Relaxed structures from a DFT study of Cu substituting for Sc at the Σ11 (113)[1-10] symmetric tilt grain boundary in L12 Al3Sc

They can include metastable forms and reference structures, such as a clean host or a free molecule. Learned potentials proposed many of the starting structures, and made any amorphous part.

A slab (Al132CuSc43), relaxed in r2SCAN with the first 24 atoms held:
176
Lattice="11.5587 0 0 -2.8897 9.5839 0 0 0 39.16" pbc="T T F"
Sc -1.445 7.403 18.724
Sc 4.334 7.403 18.724
Al -0.007 2.579 18.839
Al 2.896 2.579 18.839
Al 5.773 2.579 18.839
Al 8.675 2.579 18.839
Al 1.444 7.412 18.81
Al 7.224 7.412 18.81
Al 4.334 4.71 20.189
Al 10.114 4.71 20.189
Sc 1.444 4.84 20.193
Sc 7.224 4.84 20.193
Al 0.034 9.574 20.193
Al 2.855 9.574 20.193
Al 5.814 9.574 20.193
Al 8.635 9.574 20.193
Al -0.008 2.581 21.546
Al 2.897 2.581 21.546
Al 5.772 2.581 21.546
Al 8.677 2.581 21.546
Al 1.444 7.412 21.581
Al 7.224 7.412 21.581
Sc -1.445 7.401 21.663
Sc 4.334 7.401 21.663
Sc 1.446 4.728 6.496
Sc 7.226 4.728 6.496
Al -1.443 4.983 6.55
Al 4.336 4.983 6.549
Al 0.082 9.555 6.59
Al 2.81 9.557 6.589
Al 5.862 9.555 6.59
Al 8.589 9.557 6.589
Al 1.446 2.104 7.559
Al 7.225 2.104 7.559
Al 0.027 6.992 7.623
Al 2.866 6.991 7.622
Al 5.806 6.992 7.623
Al 8.645 6.991 7.622
Sc 4.336 2.244 7.658
Sc 10.115 2.244 7.658
Al 0 4.364 8.935
Al 2.891 4.364 8.937
Al 5.779 4.364 8.935
Al 8.671 4.364 8.937
Sc -1.444 9.121 8.988
Sc 4.336 9.121 8.988
Al 1.446 9.154 8.992
Al 7.225 9.154 8.992
Al 2.878 1.758 10.149
Al 8.658 1.759 10.149
Al -1.444 6.513 10.123
Al 4.336 6.513 10.123
Al 0.013 1.759 10.15
Al 5.793 1.759 10.15
Sc 1.446 6.519 10.216
Sc 7.225 6.52 10.216
Al 1.446 3.928 11.433
Sc 4.336 3.928 11.419
Al 7.225 3.928 11.433
Sc 10.115 3.928 11.42
Al -0.004 8.705 11.428
Al 2.897 8.705 11.428
Al 5.775 8.705 11.429
Al 8.676 8.705 11.428
Sc 1.446 1.318 12.645
Al 4.335 1.313 12.64
Sc 7.225 1.318 12.645
Al 10.115 1.313 12.64
Al -0.005 6.099 12.665
Al 2.896 6.099 12.666
Al 5.774 6.099 12.665
Al 8.676 6.099 12.666
Al -0.003 3.491 13.894
Al 2.894 3.491 13.894
Al 5.776 3.492 13.894
Al 8.673 3.491 13.894
Al -1.444 8.283 13.896
Sc 1.445 8.287 13.885
Al 4.335 8.283 13.896
Sc 7.225 8.287 13.886
Al 0.002 0.883 15.12
Al 2.887 0.883 15.119
Al 5.781 0.883 15.119
Al 8.667 0.883 15.12
Al 1.445 5.669 15.14
Al 7.225 5.67 15.141
Sc -1.444 5.663 15.163
Sc 4.335 5.663 15.163
Al 0.002 7.85 16.343
Al 2.887 7.85 16.342
Al 5.781 7.85 16.343
Al 8.666 7.85 16.343
Sc 1.445 3.052 16.357
Al 4.335 3.053 16.385
Sc 7.224 3.053 16.358
Al 10.114 3.052 16.386
Sc 4.334 0.419 17.576
Sc 10.113 0.419 17.576
Al 1.445 0.47 17.634
Al 7.224 0.471 17.634
Al 0.01 5.196 17.64
Al 2.879 5.197 17.64
Al 5.789 5.196 17.641
Al 8.66 5.196 17.642
Al 0.011 5.197 22.745
Al 2.878 5.198 22.746
Al 5.788 5.197 22.747
Al 8.66 5.199 22.746
Sc 4.334 0.419 22.8
Sc 10.114 0.418 22.809
Al 1.447 0.47 22.752
Al 7.222 0.471 22.756
Sc 1.446 3.053 24.022
Al 4.335 3.052 24.005
Sc 7.224 3.059 24.033
Al 10.114 3.057 24.002
Al 5.777 7.85 24.048
Al 8.672 7.851 24.048
Al 0.004 7.853 24.052
Al 2.885 7.851 24.052
Sc -1.448 5.672 25.233
Al 1.446 5.673 25.232
Sc 4.339 5.667 25.235
Al 7.224 5.679 25.242
Al 0.009 0.879 25.26
Al 2.89 0.877 25.262
Al 5.778 0.876 25.26
Al 8.66 0.879 25.258
Al 0.005 3.493 26.483
Al 2.887 3.493 26.487
Al 5.788 3.499 26.498
Al 8.661 3.497 26.496
Al -1.456 8.271 26.537
Sc 1.445 8.279 26.532
Al 4.346 8.268 26.533
Sc 7.224 8.3 26.474
Sc 1.445 1.318 27.736
Al 4.335 1.311 27.711
Sc 7.224 1.308 27.722
Al 10.113 1.293 27.714
Al -0.006 6.083 27.729
Al 2.899 6.088 27.73
Al 5.817 6.108 27.762
Al 8.624 6.103 27.772
Sc 4.316 3.888 28.927
Sc 10.137 3.866 28.915
Al 1.447 3.905 29.029
Al 7.227 3.899 29.001
Al 0.001 8.723 29.013
Al 2.891 8.723 29.015
Al 5.827 8.661 29.021
Al 8.618 8.656 29.022
Cu 7.136 6.186 30.097
Al -1.546 6.527 30.126
Al 4.423 6.542 30.137
Al 0.002 1.738 30.212
Al 2.891 1.736 30.214
Al 5.779 1.762 30.2
Al 8.662 1.762 30.198
Sc 1.446 6.506 30.191
Al 7.218 9.089 31.422
Al -0.021 4.368 31.51
Al 2.911 4.374 31.529
Al 5.748 4.411 31.496
Al 8.68 4.413 31.454
Sc -1.433 9.225 31.502
Sc 4.318 9.269 31.503
Al 1.444 9.038 31.627
Al 8.544 6.947 32.427
Al -0.257 6.857 32.522
Al 3.131 6.894 32.519
Al 5.869 6.973 32.454
Sc 4.338 2.113 32.642
Sc 10.105 2.135 32.634
Al 1.441 2.343 32.595
Al 7.224 2.434 32.579

A slab (Al132CuSc43), relaxed in r2SCAN with the first 24 atoms held:
176
Lattice="11.5587 0 0 -2.8897 9.5839 0 0 0 39.16" pbc="T T F"
Sc -1.445 7.403 18.724
Sc 4.334 7.403 18.724
Al -0.007 2.579 18.839
Al 2.896 2.579 18.839
Al 5.773 2.579 18.839
Al 8.675 2.579 18.839
Al 1.444 7.412 18.81
Al 7.224 7.412 18.81
Al 4.334 4.71 20.189
Al 10.114 4.71 20.189
Sc 1.444 4.84 20.193
Sc 7.224 4.84 20.193
Al 0.034 9.574 20.193
Al 2.855 9.574 20.193
Al 5.814 9.574 20.193
Al 8.635 9.574 20.193
Al -0.008 2.581 21.546
Al 2.897 2.581 21.546
Al 5.772 2.581 21.546
Al 8.677 2.581 21.546
Al 1.444 7.412 21.581
Al 7.224 7.412 21.581
Sc -1.445 7.401 21.663
Sc 4.334 7.401 21.663
Al 4.322 5.077 6.442
Sc 7.209 4.748 6.471
Sc 1.418 4.802 6.472
Al -1.447 5.039 6.521
Al 8.694 0.054 6.631
Al 11.443 0.06 6.63
Al 5.716 0.245 6.761
Cu 4.98 2.73 6.809
Al 3.176 0.545 6.886
Al 2.852 7.031 7.609
Al 5.8 7.016 7.591
Al 8.645 7.04 7.567
Al 0.048 7.065 7.591
Al 1.395 2.238 7.708
Al 7.242 2.177 7.716
Sc 10.095 2.301 7.684
Al 2.943 4.306 8.851
Al 5.715 4.3 8.873
Al -0.015 4.42 8.919
Al 8.644 4.399 8.926
Sc 4.364 9.096 9.034
Sc -1.447 9.154 8.978
Al 7.217 9.192 9.023
Al 1.476 9.114 9.055
Al 5.761 1.742 10.111
Al 2.93 1.756 10.076
Al -1.448 6.54 10.124
Al 4.33 6.479 10.104
Al 0.01 1.776 10.167
Al 8.652 1.766 10.183
Sc 1.448 6.514 10.212
Sc 7.215 6.538 10.19
Al 1.453 3.917 11.408
Sc 4.332 3.916 11.409
Al 7.21 3.918 11.409
Sc 10.107 3.938 11.397
Al -0.009 8.709 11.429
Al 2.901 8.7 11.443
Al 5.781 8.709 11.447
Al 8.681 8.716 11.428
Sc 1.448 1.319 12.647
Al 4.338 1.31 12.637
Al 5.775 6.094 12.65
Sc 7.228 1.315 12.665
Al 10.116 1.322 12.652
Al -0.008 6.1 12.662
Al 2.898 6.092 12.656
Al 8.672 6.103 12.655
Al -0.004 3.495 13.888
Al 2.893 3.487 13.885
Al 5.779 3.488 13.887
Al 8.671 3.497 13.89
Al -1.444 8.285 13.893
Sc 1.445 8.287 13.882
Al 4.336 8.28 13.903
Sc 7.227 8.288 13.885
Al 0.003 0.886 15.12
Al 2.89 0.884 15.119
Al 5.78 0.882 15.123
Al 8.668 0.884 15.125
Al 1.444 5.668 15.136
Al 7.225 5.667 15.136
Sc -1.445 5.666 15.162
Sc 4.336 5.657 15.155
Al 2.888 7.848 16.341
Al 5.782 7.848 16.342
Al 0.002 7.852 16.341
Al 8.666 7.851 16.343
Sc 1.446 3.055 16.356
Al 4.336 3.05 16.386
Sc 7.224 3.054 16.358
Al 10.114 3.052 16.383
Sc 4.334 0.417 17.579
Sc 10.114 0.418 17.576
Al 1.445 0.471 17.631
Al 7.225 0.47 17.633
Al 0.009 5.195 17.639
Al 2.881 5.196 17.639
Al 5.789 5.197 17.638
Al 8.659 5.197 17.64
Al 0.009 5.197 22.746
Al 2.88 5.197 22.745
Al 5.789 5.197 22.746
Al 8.659 5.198 22.746
Sc 4.334 0.42 22.807
Sc 10.114 0.419 22.807
Al 1.444 0.47 22.754
Al 7.224 0.47 22.754
Sc 1.445 3.051 24.021
Al 4.335 3.053 24.007
Sc 7.224 3.051 24.02
Al 10.114 3.053 24.006
Al 8.667 7.854 24.05
Al 0.001 7.854 24.051
Al 2.888 7.854 24.05
Al 5.78 7.854 24.05
Sc -1.445 5.668 25.232
Al 1.445 5.674 25.229
Sc 4.335 5.668 25.232
Al 7.224 5.673 25.229
Al 0.004 0.879 25.263
Al 2.886 0.88 25.264
Al 5.783 0.879 25.263
Al 8.665 0.88 25.264
Al 0.005 3.493 26.49
Al 2.885 3.493 26.49
Al 5.784 3.493 26.49
Al 8.664 3.493 26.49
Al -1.445 8.278 26.523
Sc 1.444 8.291 26.512
Al 4.334 8.278 26.523
Sc 7.224 8.291 26.511
Sc 1.445 1.318 27.739
Al 4.334 1.319 27.719
Sc 7.224 1.318 27.739
Al 10.113 1.319 27.719
Al 0.007 6.089 27.718
Al 2.883 6.089 27.717
Al 5.786 6.089 27.718
Al 8.662 6.089 27.717
Sc 4.334 3.908 28.937
Sc 10.113 3.908 28.937
Al 1.444 3.902 29.031
Al 7.224 3.902 29.03
Al 0.012 8.73 29.003
Al 2.877 8.73 29.004
Al 5.791 8.73 29.003
Al 8.656 8.73 29.004
Al -0.001 1.753 30.218
Al 2.889 1.753 30.22
Al 5.779 1.753 30.218
Al 8.668 1.753 30.22
Al -1.445 6.541 30.157
Sc 1.445 6.509 30.168
Al 4.334 6.541 30.157
Sc 7.224 6.509 30.168
Al -0.025 4.38 31.532
Al 2.914 4.38 31.531
Al 5.754 4.38 31.532
Al 8.693 4.38 31.531
Sc -1.445 9.216 31.493
Sc 4.334 9.215 31.492
Al 1.444 9.074 31.6
Al 7.224 9.074 31.6
Al 1.445 2.37 32.603
Al 7.224 2.37 32.603
Al -0.084 6.943 32.563
Al 2.972 6.943 32.561
Al 5.696 6.943 32.563
Al 8.752 6.943 32.561
Sc 4.334 2.117 32.66
Sc 10.113 2.117 32.66
